Relaxed surfaces of SbZr3O8 (P1)

Miller indices refer to the conventional cell with roughly a = 21.2 Å, b = 5.2 Å, c = 5.4 Å, alpha = 90.0°, beta = 86.1°, gamma = 97.0°. A slab's termination, or an adsorbate's site, needn't be the most stable one. Unless it was free, the lattice is the bulk crystal's, which may come from another functional.

A (100) slab (64 O, 8 Sb and 24 Zr atoms), relaxed in r2SCAN with the first 56 atoms held:
96
Lattice="5.1415 0 0 0.1032 10.762 0 0 0 36.1613" pbc="T T F"
O 1.608 2.391 12.661
O 1.12 5.062 12.709
O 1.659 7.772 12.661
O 1.171 10.443 12.709
O 3.583 0.893 13.311
O 4.225 3.566 13.289
O 3.634 6.274 13.311
O 4.277 8.947 13.289
Zr 2.816 2.57 14.375
Zr 5.026 5.247 14.387
Zr 2.868 7.951 14.375
Zr 5.077 10.628 14.387
O 1.293 1.14 15.295
O 1.367 3.826 15.309
O 1.345 6.521 15.295
O 1.418 9.207 15.309
O 3.908 1.354 15.793
O 3.898 4.043 15.777
O 3.96 6.735 15.793
O 3.949 9.424 15.777
Zr 0.246 2.611 16.695
Zr 2.438 5.302 16.699
Zr 0.297 7.992 16.695
Zr 2.489 10.683 16.699
O 1.659 1.628 17.786
O 1.008 4.324 17.784
O 1.71 7.009 17.786
O 1.06 9.705 17.784
O 3.539 0.004 18.419
O 4.24 2.704 18.422
O 3.591 5.385 18.419
O 4.292 8.085 18.422
Zr 2.811 1.72 19.5
Zr 5.025 4.41 19.508
Zr 2.863 7.101 19.5
Zr 5.076 9.791 19.508
O 1.309 0.283 20.42
O 1.343 2.966 20.376
O 1.36 5.664 20.42
O 1.395 8.347 20.376
O 3.942 0.512 20.904
O 3.874 3.199 20.918
O 3.994 5.893 20.904
O 3.925 8.58 20.918
Zr 0.207 1.814 21.831
Zr 2.477 4.49 21.81
Zr 0.258 7.195 21.831
Zr 2.529 9.871 21.81
O 0.921 3.614 22.75
O 0.972 8.995 22.75
O 1.806 0.974 22.761
O 1.858 6.355 22.761
O 4.272 1.925 23.695
O 3.572 4.685 23.651
O 4.324 7.306 23.695
O 3.624 10.066 23.651
O 1.39 4.34 7.871
O 2.985 1.497 8.201
O 3.805 6.92 8.34
O 4.094 3.949 8.445
O 4.102 9.681 8.44
Zr 5.178 5.5 8.941
Sb 2.443 3.193 9.005
Zr 4.541 0.762 9.201
Sb 2.976 8.386 9.3
O 1.443 7.202 9.936
O 1.034 1.939 10.03
O 1.754 9.809 10.146
O 1.641 4.473 10.357
O 3.612 2.331 10.568
O 4.273 5.151 10.793
O 3.857 7.83 10.905
O 4.257 10.604 10.896
Zr 2.405 0.751 11.61
Zr 0.185 3.452 11.571
Zr 2.539 6.056 11.598
Zr 0.373 8.849 11.584
Sb 2.774 0.892 24.548
Sb 2.763 6.351 24.528
Zr 5.144 3.813 24.664
Zr 0.163 9.169 24.683
O 1.35 5.148 25.196
O 1.374 10.614 25.187
O 1.792 7.823 25.292
O 1.935 2.48 25.387
O 3.877 0.128 26.024
O 3.911 5.625 25.989
O 4.467 3.049 26.431
O 4.488 8.3 26.407
Sb 2.631 3.319 27.111
Sb 5.043 6.588 27.292
Sb 4.704 0.858 27.72
Sb 2.949 8.867 27.69
O 2.969 1.703 28.162
O 3.528 7.12 28.439
O 4.282 9.939 28.619

A (100) slab (64 O, 8 Sb and 24 Zr atoms), relaxed in r2SCAN with the first 56 atoms held:
96
Lattice="7.4069 0 0 -0.3405 7.4704 0 0 0 35.411" pbc="T T F"
O 4.165 0.924 11.911
O 0.292 4.659 11.911
O 2.568 3.178 11.959
O 6.101 6.914 11.959
O 6.753 1.95 12.538
O 2.88 5.685 12.538
O 1.72 0.519 12.56
O 5.253 4.254 12.56
Zr 0.018 0.213 13.636
Zr 6.998 3.658 13.625
Zr 3.551 3.948 13.636
Zr 3.125 7.393 13.625
O 3.473 2.013 14.545
O 7.006 5.748 14.545
O 5.373 0.113 14.559
O 1.5 3.849 14.559
O -0.082 1.861 15.027
O 5.364 3.701 15.042
O 3.451 5.596 15.027
O 1.49 7.436 15.042
Zr 5.261 1.763 15.945
Zr 1.836 2.056 15.949
Zr 1.387 5.498 15.945
Zr 5.369 5.792 15.949
O 5.982 0.031 17.034
O 3.576 1.412 17.036
O 2.108 3.766 17.034
O 7.109 5.147 17.036
O 1.104 1.161 17.669
O 6.117 2.532 17.671
O 4.638 4.897 17.669
O 2.243 6.267 17.671
Zr 2.851 0.511 18.749
Zr 6.384 4.246 18.749
Zr 6.817 0.79 18.757
Zr 2.944 4.525 18.757
O 4.765 0.721 19.626
O 0.891 4.457 19.626
O 2.839 2.59 19.67
O 6.372 6.325 19.67
O 1.196 0.52 20.153
O 6.728 2.458 20.168
O 4.729 4.255 20.153
O 2.854 6.193 20.168
Zr 4.709 2.339 21.081
Zr 1.219 2.585 21.059
Zr 0.835 6.074 21.081
Zr 4.753 6.32 21.059
O 5.526 0.582 22
O 3 1.754 22.011
O 1.652 4.318 22
O 6.533 5.489 22.011
O 0.609 1.656 22.901
O 5.529 3.044 22.945
O 4.142 5.391 22.901
O 1.656 6.779 22.945
O 5.116 2.993 7.023
O 2.435 0.185 7.534
O 6.949 0.933 7.456
Sb 6.942 2.873 7.647
O 3.804 5.409 7.644
Zr 4.011 3.546 8.598
Sb 3.622 7.055 8.562
Zr 0.383 7.233 8.565
O 4.081 1.441 9.376
O 2.136 3.236 9.418
O 0.186 5.427 9.453
O 5.399 6.973 9.452
O 6.031 3.095 9.569
O 2.291 6.833 9.976
O 0.527 1.037 10.075
O 4.082 4.781 10.195
Zr 5.873 1.218 10.822
Zr 1.962 4.862 10.789
Zr 5.981 5.232 10.835
Zr 2.408 1.518 10.872
Sb 2.298 1.132 23.817
Sb 5.857 4.87 23.789
Zr 2.37 4.969 23.849
Zr 6.058 1.111 23.968
O 4.102 0.897 24.405
O 0.249 4.501 24.385
O 6.06 6.696 24.418
O 2.22 2.965 24.618
O 4.675 4.372 25.265
O 1.635 0.258 25.418
O 6.868 2.15 25.564
O 2.107 5.09 25.98
Sb 0.794 3.528 26.064
Sb 3.405 6.436 26.913
Sb 5.055 3.545 27.082
O 6.852 4.406 27.143
Sb 0.817 0.496 27.205
O 1.58 2.351 27.365
O 4.143 5.005 28.014
O 1.998 7.082 28.084

A (31-1) slab (128 O, 16 Sb and 48 Zr atoms), relaxed in r2SCAN with the first 81 atoms held:
192
Lattice="7.4782 0 0 3.3841 25.2613 0 0 0 27.0498" pbc="T T F"
O 8.262 6.865 11.189
O 3.688 16.927 11.2
O 3.067 22.386 11.22
O 3.575 2.86 11.315
O 7.013 22.896 11.403
Zr 5.776 11.747 11.495
Zr 2.301 11.59 11.65
Zr 9.078 17.741 11.611
Zr 7.317 8.672 11.723
O 9.071 13.523 11.836
Zr 4.951 23.719 11.799
O 5.498 7.764 11.874
O 4.083 12.805 11.876
Zr 3.358 14.766 11.94
Zr 5.62 17.578 11.853
O 7.382 18.841 11.911
O 10.718 24.786 11.884
Sb 1.312 5.084 12.031
Sb 3.702 8.477 11.969
Zr 8.927 23.614 12
O 4.89 19.511 12.051
Zr 6.663 20.759 12.124
Zr 7.376 14.609 12.159
O 4.876 0.38 12.304
Sb 5.31 4.792 12.336
O 1.869 9.382 12.32
Sb 3.084 1.326 12.387
Zr 6.868 1.453 12.398
Zr 3.19 20.602 12.351
O 1.252 2.05 12.452
O 5.288 15.436 12.576
O 6.273 10.136 12.71
O 9.186 15.917 12.721
O 8.59 21.418 12.784
O 3.065 6.846 12.853
O 4.992 21.934 12.906
O 6.701 12.78 13.016
O 5.785 3.049 13.223
O 9.939 18.761 13.197
O 6.91 5.667 13.287
O 5.852 24.905 13.352
O 2.5 11.56 13.698
O 3.957 9.032 13.897
O 5.894 17.564 13.873
O 9.433 23.447 13.96
O 3.287 2.135 14.222
O 7.591 8.253 14.177
O 3.365 14.417 14.164
O 4.354 4.845 14.288
O 7.258 14.906 14.3
O 6.637 20.365 14.319
O 7.145 0.84 14.414
O 3.106 20.875 14.502
Zr 1.868 9.726 14.595
Zr 5.872 9.57 14.749
Zr 5.17 15.72 14.711
Zr 3.409 6.651 14.823
O 5.163 11.503 14.935
Zr 8.522 21.699 14.898
O 1.59 5.744 14.973
O 7.653 10.785 14.976
Zr 6.929 12.746 15.04
Zr 9.19 15.558 14.953
O 3.475 16.82 15.01
O 6.811 22.766 14.983
Sb 4.882 3.064 15.13
Sb 7.272 6.457 15.068
O 8.461 17.49 15.15
Zr 5.019 21.594 15.099
Zr 2.755 18.739 15.224
Zr 3.468 12.589 15.258
Sb 1.402 2.771 15.435
O 5.439 7.362 15.42
Zr 6.76 18.582 15.45
O 4.352 23.621 15.403
Sb 10.039 24.567 15.486
Zr 6.344 24.694 15.497
O 4.823 0.029 15.551
O 8.859 13.416 15.675
O 2.365 8.115 15.809
O 5.278 13.897 15.82
O 2.953 15.527 7.506
O 6.25 21.459 7.651
O 6.423 2.032 7.773
O 4.202 12.799 7.853
O 3.122 6.24 7.986
O 4.447 9.138 7.961
O 7.811 12.439 7.991
O 3.66 18.537 8.007
O 7.517 18.766 8.076
O 6.924 24.416 8.144
O 1.897 10.055 8.179
O 7.804 4.759 8.253
O 3.369 24.709 8.262
Zr 2.289 13.885 8.351
O 7.91 14.904 8.446
O 5.534 15.619 8.461
Zr 5.529 19.849 8.502
O 3.707 1.561 8.649
Zr 6.14 13.63 8.589
Zr 5.533 0.548 8.698
Sb 4.587 7.308 8.737
Zr 3.83 10.853 8.686
Zr 9.511 19.579 8.744
O 3.752 20.94 8.692
O 8.835 21.582 8.678
Zr 1.973 0.259 8.886
Sb 1.304 6.41 8.921
Zr 3.772 16.665 8.942
Zr 7.247 16.862 8.913
Sb 7.822 10.748 9.018
Zr 7.055 22.595 9.09
Zr 3.066 22.831 9.139
O 1.355 2.32 9.151
Sb 7.024 3.265 9.194
O 5.183 4.018 9.222
O 5.859 11.443 9.305
Zr 3.329 3.41 9.435
O 9.205 17.437 9.501
O 2.451 12.1 9.637
O 7.155 9.06 9.718
O 5.594 17.91 9.657
O 5.024 23.404 9.716
O 8.886 23.934 9.842
O 3.126 14.787 9.923
O 6.341 20.753 10.104
O 2.203 5.014 10.154
O 3.285 7.847 10.181
O 6.344 1.617 10.289
O 6.363 13.671 10.557
O 9.758 19.626 10.731
O 2.461 0.217 10.837
O 7.864 11.182 10.928
O 4.02 10.34 11.016
O 7.29 16.425 11.01
O 7.173 4.098 11.098
O 4.672 19.348 15.865
O 6.622 4.86 15.987
O 8.557 19.921 16.065
O 2.834 10.73 16.154
O 1.929 1.064 16.304
O 3.053 3.659 16.33
O 6.086 16.667 16.331
O 9.462 22.771 16.412
O 6.095 9.596 16.797
O 7.543 7.066 16.972
O 9.469 15.579 16.973
O 5.386 21.389 17.03
O 6.963 12.469 17.224
O 3.737 6.289 17.275
O 0.581 2.988 17.411
O 3.341 12.93 17.35
O 2.73 18.39 17.402
O 10.276 25.024 17.396
O 6.588 23.938 17.52
O 6.656 18.84 17.55
Zr 1.996 7.573 17.726
Zr 6.989 4.844 17.947
Zr 5.515 7.839 17.938
Zr 5.295 13.506 17.941
Zr 8.785 13.732 17.952
Sb 3.295 4.464 18.084
O 1.288 9.442 18.117
Zr 3.054 10.799 18.148
Zr 4.586 19.604 18.094
O 5.141 3.929 18.198
Zr 8.594 19.499 18.166
O 3.671 8.767 18.33
Zr 7.031 10.571 18.334
Zr 6.339 16.744 18.317
O 7.012 14.759 18.418
O 4.604 15.396 18.358
O 1.632 5.555 18.475
Sb 6.092 22.384 18.528
Zr 9.928 22.818 18.453
Sb 1.425 1.503 18.558
Zr 2.813 16.481 18.581
O 2.821 20.683 18.555
O 7.948 21.621 18.58
Sb 5.587 0.674 18.72
O 5.012 11.623 18.791
O 8.908 11.839 18.866
O 6.102 6.269 18.97
O 8.345 17.588 19.018
O 4.354 23.118 19.013
O 4.693 17.78 19.059
O 2.649 3.052 19.203
O 6.288 9.064 19.301
O 2.118 14.842 19.408
O 7.114 1.576 19.516
O 5.578 20.717 19.454
O 9.047 24.16 19.589

A (-411) slab (128 O, 16 Sb and 48 Zr atoms), relaxed in r2SCAN with the first 78 atoms held:
192
Lattice="7.4069 0 0 3.3364 25.3501 0 0 0 27.1751" pbc="T T F"
O 6.045 24.075 11.305
O 9.588 23.59 11.448
O 3.027 18.04 11.492
Zr 4.162 3.429 11.69
Zr 7.345 9.617 11.738
O 5.336 10.31 11.724
Sb 2.314 12.988 11.69
O 6.066 17.582 11.704
O 1.827 8.468 11.803
Sb 3.58 9.5 11.766
Zr 7.603 3.576 11.927
Zr 8.336 16.548 11.933
Zr 4.232 22.765 11.873
O 5.856 2.316 11.979
Zr 2.438 6.419 12.041
Sb 5.615 13.076 11.965
O 0.92 1.649 12.119
O 2.667 15.552 12.082
Sb 4.326 16.599 12.065
Zr 7.68 22.915 12.121
Zr 6.587 0.387 12.179
Zr 5.927 6.573 12.235
O 4.218 7.671 12.211
O 8.38 20.933 12.229
O 5.934 21.699 12.21
Zr 6.601 19.756 12.346
Zr 2.606 0.546 12.426
O 7.947 5.745 12.638
O 5.37 15.009 12.622
Zr 2.695 19.868 12.6
O 4.057 5.256 12.802
O 8.006 25.076 12.85
O 7.71 11.076 12.99
O 3.943 12.565 12.963
O 4.154 24.59 12.988
O 8.316 18.436 13.123
O 6.744 8.306 13.196
O 4.728 19.504 13.21
O 3.327 2.408 13.272
O 3.249 21.789 13.439
O 3.214 9.797 13.738
O 7.84 15.574 13.736
O 4.099 17.054 13.931
O 7.336 3.62 13.951
O 7.435 22.949 14.145
O 6.368 13.097 14.17
O 2.414 6.8 14.264
O 6.583 0.782 14.423
O 5.983 6.249 14.386
O 2.718 0.297 14.566
O 6.9 20.097 14.61
Zr 8.036 5.486 14.808
O 1.803 12.367 14.842
Sb 6.188 15.045 14.808
O 9.94 19.638 14.822
O 5.701 10.525 14.921
Sb 7.453 11.557 14.884
Zr 3.812 11.674 14.856
Zr 4.069 5.633 15.045
Zr 8.106 24.822 14.991
O 2.323 4.373 15.097
Sb 2.082 15.132 15.083
Zr 4.802 18.605 15.051
O 4.794 3.706 15.237
Zr 6.312 8.475 15.16
O 6.541 17.609 15.2
Sb 8.2 18.656 15.183
Zr 4.146 24.972 15.239
Zr 3.054 2.444 15.297
O 8.092 9.728 15.329
O 4.847 22.99 15.347
O 9.808 23.755 15.328
Zr 2.394 8.629 15.353
Zr 6.479 2.602 15.544
Zr 3.067 21.813 15.464
O 9.243 17.066 15.74
Zr 6.568 21.925 15.718
O 4.413 7.801 15.756
O 7.857 11.471 7.321
O 2.883 5.577 7.658
O 3.272 13.073 7.704
O 10.336 24.988 7.717
O 6.13 8.822 7.772
O 7.048 19.135 7.857
O 5.718 2.364 8.104
O 2.128 2.572 8.067
O 6.864 16.299 8.214
O 9.627 21.981 8.249
O 1.398 7.993 8.266
Sb 6.283 10.779 8.309
O 5.806 21.759 8.296
Sb 2.1 11.54 8.413
Zr 0.274 1.285 8.549
O 5.346 6.343 8.527
Zr 3.35 7.399 8.58
O 6.087 13.851 8.649
O 7.664 5.506 8.651
Sb 7.041 7.395 8.703
O 2.229 15.652 8.655
O 7.758 24.89 8.689
O 2.036 0.189 8.801
Zr 3.743 1.527 8.817
Zr 4.143 14.402 8.811
Zr 7.754 20.728 8.76
O 4.456 18.859 8.879
Zr 5.965 4.243 8.984
Zr 2.089 4.461 9.006
Sb 7.78 14.8 8.988
O 9.524 19.597 8.964
Zr 3.837 20.931 8.996
Zr 6.072 23.644 9.191
Zr 9.525 23.878 9.174
Zr 6.312 17.967 9.273
Zr 2.742 17.712 9.394
O 8.72 13.106 9.485
O 4.058 3.665 9.577
O 7.59 3.21 9.716
O 7.432 10.367 9.816
O 4.129 23.05 9.765
O 3.771 8.869 9.856
O 7.717 22.599 9.916
O 4.432 16.37 9.969
O 2.788 6.266 10.091
O 6.85 0.391 10.152
O 8.278 17.54 10.151
O 6.796 19.807 10.309
O 6.805 7.62 10.619
O 3.955 13.486 10.565
O 3.515 1.499 10.803
O 7.517 15.058 10.85
O 3.595 20.86 10.973
O 5.945 4.757 11.076
O 2.536 11.079 11.12
O 2.113 4.187 11.308
O 7.947 7.303 15.942
O 1.122 1.764 15.957
O 4.344 13.147 16.022
O 4.702 1.307 16.134
O 7.824 14.576 16.156
O 8.587 21.626 16.217
O 3.156 10.409 16.343
O 4.754 20.604 16.308
O 7.149 4.511 16.421
O 7.1 23.939 16.593
O 7.106 11.853 16.842
O 4.378 17.935 16.939
O 3.802 5.633 17.065
O 8.122 19.246 17.055
O 3.039 15.184 17.208
O 6.28 8.788 17.334
O 3.92 24.97 17.27
O 3.005 2.791 17.486
O 2.471 8.272 17.463
O 3.169 22.223 17.576
O 6.596 2.335 17.664
Sb 3.965 13.551 17.837
O 6.551 21.735 17.84
Zr 7.929 7.702 18.03
Zr 4.464 7.474 18.094
Zr 8.727 20.923 18.091
Zr 4.636 1.743 18.237
O 2.24 12.611 18.162
Zr 7.643 13.681 18.196
O 5.645 14.355 18.243
Zr 1.193 1.483 18.256
Zr 2.777 10.403 18.292
Sb 9.574 16.705 18.348
Zr 6.909 4.441 18.416
O 1.209 5.804 18.425
Zr 6.348 10.728 18.406
Sb 4.654 21.068 18.382
O 6.238 6.46 18.519
O 4.52 11.76 18.478
Sb 5.413 17.591 18.548
Zr 6.939 23.826 18.566
O 8.661 25.172 18.578
Zr 2.969 4.704 18.666
O 2.957 0.502 18.771
Zr 10.408 24.065 18.84
O 8.236 9.632 18.88
O 4.356 9.364 19.001
O 2.971 20.203 18.966
O 4.912 3.659 19.1
O 8.563 15.146 19.115
O 5.597 19.549 19.109
O 1.116 3.406 19.173
O 8.56 22.753 19.221
O 4.895 22.889 19.323
O 7.14 12.165 19.418
O 3.832 16.795 19.426
O 3.651 6.356 19.518
O 0.361 0.354 19.689
